Relaxed structures: Zn0.5Cd0.5Se/Cd0.1875Mg0.8125S0.5Se0.5 on Zn0.625Cd0.375Se(001)

Each layer is strained to the substrate's lattice, and an alloy is one quasirandom cell.

Bulk Cd0.1875Mg0.8125S0.5Se0.5, strained in its (001) plane (3 Cd, 13 Mg, 8 S and 8 Se atoms), relaxed in r2SCAN+rVV10:
32
Lattice="8.235 0 0 0 8.235 0 0 0 11.6515" pbc="T T T"
Mg 4.055 4.129 0.678
Mg 4.118 8.232 0.742
Mg 0.059 4.18 0.753
Cd 8.232 8.149 0.807
S 2.083 4.147 2.141
Se 6.148 4.149 2.147
S 2.137 8.212 2.194
S 6.094 8.207 2.199
Mg 6.166 2.005 3.55
Mg 2.081 2.071 3.482
Mg 2.117 6.173 3.572
Mg 6.065 6.233 3.637
Se 0.027 2.093 5.008
Se 8.229 6.135 4.998
Se 4.1 2.042 5.055
S 4.076 6.194 5.059
Mg 4.12 4.179 6.461
Mg 4.059 8.175 6.521
Mg 8.234 4.119 6.567
Cd 0.049 8.225 6.604
Se 6.143 4.148 8.041
Se 2.095 4.202 8.006
S 2.145 8.147 8.045
Se 6.096 8.212 8.083
Cd 2.143 2.011 9.464
Mg 6.085 2.072 9.528
Mg 2.112 6.234 9.57
Mg 6.176 6.174 9.621
S 0.041 6.126 10.912
S 4.155 2.046 11.031
Se 8.204 2.08 10.958
S 4.118 6.2 10.99

A superlattice of the two layers (16 Cd, 20 Mg, 12 S, 36 Se and 12 Zn atoms), relaxed in r2SCAN:
96
Lattice="8.235 0 0 0 8.235 0 0 0 35.3215" pbc="T T T"
Zn 0.033 0.025 0.774
Cd 0.029 4.105 0.768
Cd 4.088 4.151 0.768
Cd 4.071 8.216 0.773
Se 6.285 0.103 2.214
Se 1.939 8.232 2.331
Se 6.175 4.031 2.356
Se 2.06 4.127 2.451
Zn 2.029 2.027 3.748
Zn 6.21 2.024 3.74
Zn 2.021 6.212 3.758
Cd 6.227 6.231 3.792
Se 4.119 1.939 5.057
Se 0.003 2.058 5.17
Se 3.998 6.288 5.192
Se 0.133 6.176 5.317
Zn 0.036 0.042 6.604
Zn 4.08 0.039 6.604
Zn 0.034 4.074 6.611
Cd 4.068 4.069 6.614
Se 6.178 0.006 7.895
Se 2.055 0.124 8.024
Se 6.29 4.12 8.028
Se 1.93 4.005 8.162
Zn 2.021 2.019 9.586
Cd 6.236 2.015 9.601
Cd 2.012 6.229 9.582
Cd 6.234 6.23 9.593
Se 4.007 2.043 11
Se 4.12 6.176 11.143
Se 0.13 1.921 11.158
Se 0.006 6.295 11.299
Zn 0.037 0.034 12.74
Cd 4.068 0.042 12.714
Cd 0.044 4.064 12.695
Cd 4.053 4.059 12.685
Se 6.272 0.128 14.164
Se 6.16 3.984 14.245
Se 1.953 0.002 14.294
Se 2.055 4.114 14.392
Zn 2.037 2.029 15.706
Zn 6.191 2.035 15.706
Zn 2.031 6.205 15.705
Cd 6.167 6.195 15.662
Se 4.11 2.013 17.065
Se 8.233 2.09 17.098
Se 0.087 6.131 17.173
Se 3.998 6.21 17.161
Mg 4.033 4.087 18.571
Cd 0.01 0.009 18.721
Mg 4.092 0.02 18.675
Mg 0.068 4.096 18.684
Se 6.134 4.117 20.041
S 2.136 0.002 20.145
S 2.089 4.1 20.072
S 6.089 8.229 20.103
Mg 6.143 2.003 21.491
Mg 2.086 2.067 21.458
Mg 2.135 6.155 21.461
Mg 6.09 6.226 21.51
Se 0.007 2.09 22.933
Se 0.005 6.135 22.887
S 4.1 6.188 22.942
Se 4.102 2.037 23.013
Mg 4.133 4.2 24.375
Mg 4.057 8.141 24.438
Mg 8.218 4.129 24.459
Cd 0.035 8.213 24.519
Se 6.145 4.141 25.947
Se 2.088 4.208 25.892
S 2.141 8.147 25.952
Se 6.085 8.204 26.005
Cd 2.152 2.023 27.366
Mg 6.083 2.073 27.442
Mg 2.09 6.229 27.459
Mg 6.157 6.154 27.522
S 0.027 6.135 28.792
S 4.16 2.06 28.949
Se 8.209 2.103 28.856
S 4.102 6.183 28.884
Mg 4.067 4.141 30.264
Mg 0.074 4.212 30.29
Mg 4.126 8.219 30.274
Cd 8.229 8.159 30.339
S 2.07 4.163 31.702
Se 6.189 4.164 31.715
S 2.141 8.203 31.71
S 6.098 8.201 31.735
Mg 2.053 2.058 32.99
Mg 6.198 2 33.086
Mg 2.124 6.191 33.123
Mg 6.118 6.247 33.205
Se 4.091 2.068 34.492
Se 0.044 1.952 34.566
S 4.096 6.182 34.558
Se 0.027 6.295 34.617
